Relaxed structures from a DFT study of the reaction H(g) + CH3* → CH4(g) (abstraction by a radical) at a surface C atom at a step's edge on otherwise H-covered 4H-SiC(0001) with bilayer steps

They can include metastable forms and reference structures, such as a clean host or a free molecule. Learned potentials proposed many of the starting structures, and made any amorphous part.

A slab (C81H66Si80), relaxed in r2SCAN+rVV10 with the first 96 atoms held:
227
Lattice="12.2996 0 0 0 21.3035 0 0 0 20" pbc="T T F"
H 0 1.775 6
H 3.075 1.775 6
H 6.15 1.775 6
H 9.225 1.775 6
H 1.537 4.438 6
H 4.612 4.438 6
H 7.687 4.438 6
H 10.762 4.438 6
H 0 7.101 6
H 3.075 7.101 6
H 6.15 7.101 6
H 9.225 7.101 6
H 1.537 9.764 6
H 4.612 9.764 6
H 7.687 9.764 6
H 10.762 9.764 6
H 0 12.427 6
H 3.075 12.427 6
H 6.15 12.427 6
H 9.225 12.427 6
H 1.537 15.09 6
H 4.612 15.09 6
H 7.687 15.09 6
H 10.762 15.09 6
H 0 17.753 6
H 3.075 17.753 6
H 6.15 17.753 6
H 9.225 17.753 6
H 1.537 20.416 6
H 4.612 20.416 6
H 7.687 20.416 6
H 10.762 20.416 6
C 0 1.775 7.08
C 3.075 1.775 7.08
C 6.15 1.775 7.08
C 9.225 1.775 7.08
C 1.537 4.438 7.08
C 4.612 4.438 7.08
C 7.687 4.438 7.08
C 10.762 4.438 7.08
C 0 7.101 7.08
C 3.075 7.101 7.08
C 6.15 7.101 7.08
C 9.225 7.101 7.08
C 1.537 9.764 7.08
C 4.612 9.764 7.08
C 7.687 9.764 7.08
C 10.762 9.764 7.08
C 0 12.427 7.08
C 3.075 12.427 7.08
C 6.15 12.427 7.08
C 9.225 12.427 7.08
C 1.537 15.09 7.08
C 4.612 15.09 7.08
C 7.687 15.09 7.08
C 10.762 15.09 7.08
C 0 17.753 7.08
C 3.075 17.753 7.08
C 6.15 17.753 7.08
C 9.225 17.753 7.08
C 1.537 20.416 7.08
C 4.612 20.416 7.08
C 7.687 20.416 7.08
C 10.762 20.416 7.08
Si 0 0 7.707
Si 3.075 0 7.707
Si 6.15 0 7.707
Si 9.225 0 7.707
Si 1.537 2.663 7.707
Si 4.612 2.663 7.707
Si 7.687 2.663 7.707
Si 10.762 2.663 7.707
Si 0 5.326 7.707
Si 3.075 5.326 7.707
Si 6.15 5.326 7.707
Si 9.225 5.326 7.707
Si 1.537 7.989 7.707
Si 4.612 7.989 7.707
Si 7.687 7.989 7.707
Si 10.762 7.989 7.707
Si 0 10.652 7.707
Si 3.075 10.652 7.707
Si 6.15 10.652 7.707
Si 9.225 10.652 7.707
Si 1.537 13.315 7.707
Si 4.612 13.315 7.707
Si 7.687 13.315 7.707
Si 10.762 13.315 7.707
Si 0 15.978 7.707
Si 3.075 15.978 7.707
Si 6.15 15.978 7.707
Si 9.225 15.978 7.707
Si 1.537 18.641 7.707
Si 4.612 18.641 7.707
Si 7.687 18.641 7.707
Si 10.762 18.641 7.707
C 0 0.004 9.545
C 3.075 0.003 9.546
C 6.15 0.003 9.546
C 9.225 0.004 9.545
C 1.538 2.646 9.578
C 4.612 2.645 9.577
C 7.687 2.646 9.578
C 10.762 2.647 9.578
C 0 5.295 9.601
C 3.076 5.293 9.598
C 6.149 5.293 9.598
C 9.224 5.295 9.601
C 1.538 7.967 9.603
C 4.612 7.985 9.623
C 7.686 7.967 9.603
C 10.762 7.966 9.603
C 0.001 10.643 9.611
C 9.224 10.643 9.611
C 3.075 10.652 9.622
C 6.15 10.652 9.622
C 1.528 13.328 9.581
C 4.612 13.325 9.592
C 7.697 13.328 9.581
C 10.762 13.32 9.596
C 3.074 15.995 9.6
C 6.151 15.995 9.6
C 9.226 15.996 9.6
C 12.298 15.996 9.6
C 1.537 18.676 9.649
C 4.612 18.675 9.649
C 7.688 18.676 9.649
C 10.762 18.676 9.649
Si 0 1.753 10.172
Si 3.075 1.752 10.171
Si 6.15 1.752 10.171
Si 9.225 1.753 10.172
Si 1.538 4.397 10.228
Si 4.612 4.395 10.227
Si 7.687 4.397 10.228
Si 10.762 4.398 10.23
Si 0 7.064 10.234
Si 3.076 7.062 10.231
Si 6.149 7.062 10.231
Si 9.224 7.064 10.233
Si 1.54 9.743 10.249
Si 7.685 9.743 10.249
Si 10.762 9.743 10.245
Si 0.001 12.429 10.203
Si 3.062 12.446 10.191
Si 6.163 12.446 10.191
Si 9.224 12.429 10.203
Si 1.535 15.102 10.21
Si 4.613 15.103 10.214
Si 7.69 15.102 10.21
Si 10.762 15.101 10.214
Si -0.001 17.772 10.244
Si 3.074 17.771 10.244
Si 6.15 17.771 10.244
Si 9.225 17.772 10.244
Si 4.612 9.771 10.301
Si 1.537 20.494 10.256
Si 4.612 20.494 10.256
Si 7.688 20.494 10.256
Si 10.762 20.494 10.256
H 0.011 12.466 11.696
H 9.214 12.466 11.696
H 3.004 12.552 11.668
H 6.222 12.552 11.668
H 1.535 15.085 11.7
H 4.613 15.092 11.704
H 7.69 15.085 11.7
H 10.762 15.093 11.704
H 0 17.736 11.736
H 3.075 17.736 11.736
H 6.15 17.736 11.736
H 9.225 17.737 11.736
C -0.001 1.58 12.047
C 3.074 1.579 12.047
C 6.15 1.579 12.047
C 9.226 1.58 12.047
C 1.535 4.281 12.115
C 4.612 4.278 12.114
C 7.69 4.281 12.115
C 10.762 4.286 12.117
C 0 6.983 12.121
C 3.071 6.96 12.112
C 6.154 6.96 12.112
C 9.225 6.984 12.121
C 1.544 9.617 12.125
C 7.68 9.617 12.125
C 10.762 9.629 12.121
C 4.612 9.647 12.214
Si 1.537 0.512 12.346
Si 4.612 0.512 12.346
Si 7.688 0.512 12.346
Si 10.762 0.511 12.345
H 10.762 10.642 12.547
H 1.552 10.627 12.558
H 7.674 10.627 12.558
Si 3.074 3.353 12.717
Si 6.151 3.353 12.718
Si 9.226 3.354 12.718
Si 12.298 3.354 12.718
Si 1.533 6.068 12.731
Si 4.612 6.065 12.728
Si 7.692 6.068 12.731
Si 10.762 6.078 12.734
Si 3.071 8.717 12.752
Si 6.154 8.717 12.752
Si 0 8.76 12.752
Si 9.225 8.76 12.752
H 3.737 11.527 13.026
H 5.483 11.531 13.022
C 4.612 10.894 13.156
H 1.536 21.193 13.696
H 4.612 21.194 13.697
H 7.688 21.194 13.697
H 10.763 21.192 13.696
H -0.001 3.343 14.208
H 3.074 3.344 14.208
H 6.151 3.344 14.208
H 9.225 3.344 14.208
H 1.537 6.079 14.223
H 4.613 6.084 14.22
H 7.688 6.08 14.223
H 10.762 6.086 14.225
H 3.054 8.703 14.244
H 6.171 8.704 14.244
H 9.228 8.763 14.242
H 12.297 8.764 14.242
H 4.615 10.561 14.198

A slab (C80H63Si80, net moment 1 μB), relaxed in r2SCAN+rVV10 with the first 96 atoms held:
223
Lattice="12.2996 0 0 0 21.3035 0 0 0 20" pbc="T T F"
H 0 1.775 6
H 3.075 1.775 6
H 6.15 1.775 6
H 9.225 1.775 6
H 1.537 4.438 6
H 4.612 4.438 6
H 7.687 4.438 6
H 10.762 4.438 6
H 0 7.101 6
H 3.075 7.101 6
H 6.15 7.101 6
H 9.225 7.101 6
H 1.537 9.764 6
H 4.612 9.764 6
H 7.687 9.764 6
H 10.762 9.764 6
H 0 12.427 6
H 3.075 12.427 6
H 6.15 12.427 6
H 9.225 12.427 6
H 1.537 15.09 6
H 4.612 15.09 6
H 7.687 15.09 6
H 10.762 15.09 6
H 0 17.753 6
H 3.075 17.753 6
H 6.15 17.753 6
H 9.225 17.753 6
H 1.537 20.416 6
H 4.612 20.416 6
H 7.687 20.416 6
H 10.762 20.416 6
C 0 1.775 7.08
C 3.075 1.775 7.08
C 6.15 1.775 7.08
C 9.225 1.775 7.08
C 1.537 4.438 7.08
C 4.612 4.438 7.08
C 7.687 4.438 7.08
C 10.762 4.438 7.08
C 0 7.101 7.08
C 3.075 7.101 7.08
C 6.15 7.101 7.08
C 9.225 7.101 7.08
C 1.537 9.764 7.08
C 4.612 9.764 7.08
C 7.687 9.764 7.08
C 10.762 9.764 7.08
C 0 12.427 7.08
C 3.075 12.427 7.08
C 6.15 12.427 7.08
C 9.225 12.427 7.08
C 1.537 15.09 7.08
C 4.612 15.09 7.08
C 7.687 15.09 7.08
C 10.762 15.09 7.08
C 0 17.753 7.08
C 3.075 17.753 7.08
C 6.15 17.753 7.08
C 9.225 17.753 7.08
C 1.537 20.416 7.08
C 4.612 20.416 7.08
C 7.687 20.416 7.08
C 10.762 20.416 7.08
Si 0 0 7.707
Si 3.075 0 7.707
Si 6.15 0 7.707
Si 9.225 0 7.707
Si 1.537 2.663 7.707
Si 4.612 2.663 7.707
Si 7.687 2.663 7.707
Si 10.762 2.663 7.707
Si 0 5.326 7.707
Si 3.075 5.326 7.707
Si 6.15 5.326 7.707
Si 9.225 5.326 7.707
Si 1.537 7.989 7.707
Si 4.612 7.989 7.707
Si 7.687 7.989 7.707
Si 10.762 7.989 7.707
Si 0 10.652 7.707
Si 3.075 10.652 7.707
Si 6.15 10.652 7.707
Si 9.225 10.652 7.707
Si 1.537 13.315 7.707
Si 4.612 13.315 7.707
Si 7.687 13.315 7.707
Si 10.762 13.315 7.707
Si 0 15.978 7.707
Si 3.075 15.978 7.707
Si 6.15 15.978 7.707
Si 9.225 15.978 7.707
Si 1.537 18.641 7.707
Si 4.612 18.641 7.707
Si 7.687 18.641 7.707
Si 10.762 18.641 7.707
C 0 0.006 9.546
C 3.075 0.007 9.546
C 6.15 0.007 9.546
C 9.225 0.006 9.546
C 1.537 2.65 9.578
C 7.687 2.65 9.578
C 10.762 2.65 9.578
C 4.612 2.651 9.579
C 0 5.298 9.601
C 3.075 5.298 9.602
C 6.15 5.298 9.602
C 9.225 5.298 9.601
C 1.537 7.969 9.604
C 4.612 7.962 9.599
C 7.687 7.969 9.604
C 10.762 7.969 9.603
C 0 10.645 9.609
C 3.073 10.646 9.606
C 6.152 10.646 9.606
C 9.225 10.645 9.609
C 1.538 13.32 9.596
C 4.612 13.32 9.596
C 7.687 13.32 9.596
C 10.762 13.321 9.595
C 0 15.995 9.6
C 3.075 15.995 9.6
C 6.15 15.994 9.6
C 9.225 15.995 9.6
C 1.538 18.677 9.649
C 4.612 18.677 9.649
C 7.687 18.677 9.649
C 10.762 18.677 9.649
Si 0 1.756 10.172
Si 3.075 1.757 10.172
Si 6.15 1.757 10.172
Si 9.225 1.756 10.172
Si 1.537 4.401 10.23
Si 4.612 4.402 10.231
Si 7.688 4.401 10.23
Si 10.762 4.401 10.23
Si 0 7.067 10.234
Si 3.074 7.067 10.238
Si 6.151 7.067 10.238
Si 9.225 7.067 10.234
Si 1.538 9.745 10.245
Si 7.687 9.745 10.245
Si 10.762 9.745 10.243
Si 4.612 9.754 10.23
Si 0 12.429 10.206
Si 3.076 12.428 10.211
Si 6.149 12.428 10.211
Si 9.225 12.429 10.206
Si 1.538 15.1 10.214
Si 4.612 15.1 10.214
Si 7.687 15.1 10.214
Si 10.762 15.101 10.214
Si 0 17.772 10.244
Si 3.075 17.771 10.244
Si 6.15 17.771 10.244
Si 9.225 17.772 10.244
Si 1.538 20.497 10.257
Si 4.612 20.497 10.257
Si 7.687 20.497 10.257
Si 10.762 20.496 10.257
H 3.081 12.449 11.702
H 6.144 12.449 11.702
H 9.226 12.463 11.698
H 12.298 12.463 11.698
H 1.537 15.093 11.704
H 4.612 15.093 11.705
H 7.687 15.094 11.704
H 10.762 15.092 11.704
H 0 17.735 11.736
H 3.075 17.735 11.736
H 6.15 17.735 11.736
H 9.225 17.735 11.736
C 0 1.587 12.048
C 3.075 1.589 12.048
C 6.15 1.589 12.048
C 9.225 1.587 12.048
C 1.536 4.292 12.118
C 4.612 4.296 12.119
C 7.689 4.293 12.118
C 10.762 4.294 12.117
C -0.001 6.993 12.121
C 3.068 6.989 12.127
C 6.156 6.989 12.128
C 9.226 6.993 12.122
C 4.612 9.499 12.058
C 1.532 9.643 12.121
C 7.693 9.643 12.121
C 10.762 9.637 12.119
Si 1.538 0.52 12.347
Si 4.612 0.52 12.347
Si 7.687 0.52 12.347
Si 10.762 0.518 12.347
H 1.527 10.658 12.542
H 7.698 10.658 12.542
H 10.762 10.652 12.541
Si -0.001 3.362 12.719
Si 3.075 3.364 12.72
Si 6.15 3.364 12.72
Si 9.226 3.362 12.719
Si 1.532 6.083 12.738
Si 4.612 6.089 12.739
Si 7.693 6.082 12.738
Si 10.762 6.086 12.735
Si 3.064 8.78 12.76
Si 6.161 8.781 12.76
Si 9.227 8.77 12.75
Si 12.298 8.77 12.75
H 1.538 21.203 13.698
H 4.612 21.204 13.699
H 7.687 21.203 13.698
H 10.762 21.202 13.698
H -0.001 3.35 14.21
H 3.074 3.352 14.21
H 6.151 3.352 14.21
H 9.226 3.35 14.21
H 1.528 6.089 14.229
H 4.612 6.094 14.231
H 7.697 6.089 14.23
H 10.762 6.094 14.226
H 3.082 8.79 14.249
H 6.143 8.791 14.249
H 9.227 8.772 14.241
H 12.298 8.772 14.241
